Relaxed crystal structures

LiCu2VO4 (I-42m), relaxed in r2SCAN:
{"group": "I-42m", "cell": {"a": 4.449, "c": 8.972}, "sites": [["V", "2a", 0, 0, 0], ["Li", "2b", 0, 0, 0.5], ["Cu", "4d", 0, 0.5, 0.25], ["O", "8i", 0.2283, 0.2283, 0.1109]]}

NaCu2VO4 (I-42m), relaxed in r2SCAN:
{"group": "I-42m", "cell": {"a": 4.928, "c": 7.943}, "sites": [["V", "2a", 0, 0, 0], ["Na", "2b", 0, 0, 0.5], ["Cu", "4d", 0, 0.5, 0.25], ["O", "8i", 0.204, 0.204, 0.1278]]}

LiCu2VO4 (I-4), relaxed in r2SCAN:
{"group": "I-4", "cell": {"a": 4.495, "c": 8.729}, "sites": [["V", "2a", 0, 0, 0], ["Cu", "2b", 0, 0, 0.5], ["Cu", "2c", 0, 0.5, 0.25], ["Li", "2d", 0, 0.5, 0.75], ["O", "8g", 0.2309, 0.2158, 0.1162]]}

LiAg2VO4 (I-42m), relaxed in r2SCAN:
{"group": "I-42m", "cell": {"a": 4.424, "c": 10.753}, "sites": [["V", "2a", 0, 0, 0], ["Li", "2b", 0, 0, 0.5], ["Ag", "4d", 0, 0.5, 0.25], ["O", "8i", 0.2263, 0.2263, 0.0911]]}

LiCu2VO4 (P-42m), relaxed in r2SCAN:
{"group": "P-42m", "cell": {"a": 4.422, "c": 4.534}, "sites": [["V", "1a", 0, 0, 0], ["Li", "1d", 0.5, 0.5, 0], ["Cu", "2f", 0.5, 0, 0.5], ["O", "4n", 0.2296, 0.2296, 0.2193]]}

Cu3VO4 (Cm), relaxed in r2SCAN:
{"group": "Cm", "cell": {"a": 6.577, "b": 6.16, "c": 5.273, "beta": 122.98}, "sites": [["V", "2a", 0, 0, 0], ["Cu", "2a", 0.5622, 0, 1.0921], ["Cu", "4b", 0.5585, 0.2107, 0.5193], ["O", "2a", 0.3163, 0, 0.2111], ["O", "2a", 0.9091, 0, 0.2574], ["O", "4b", 0.9072, 0.2386, 0.7815]]}
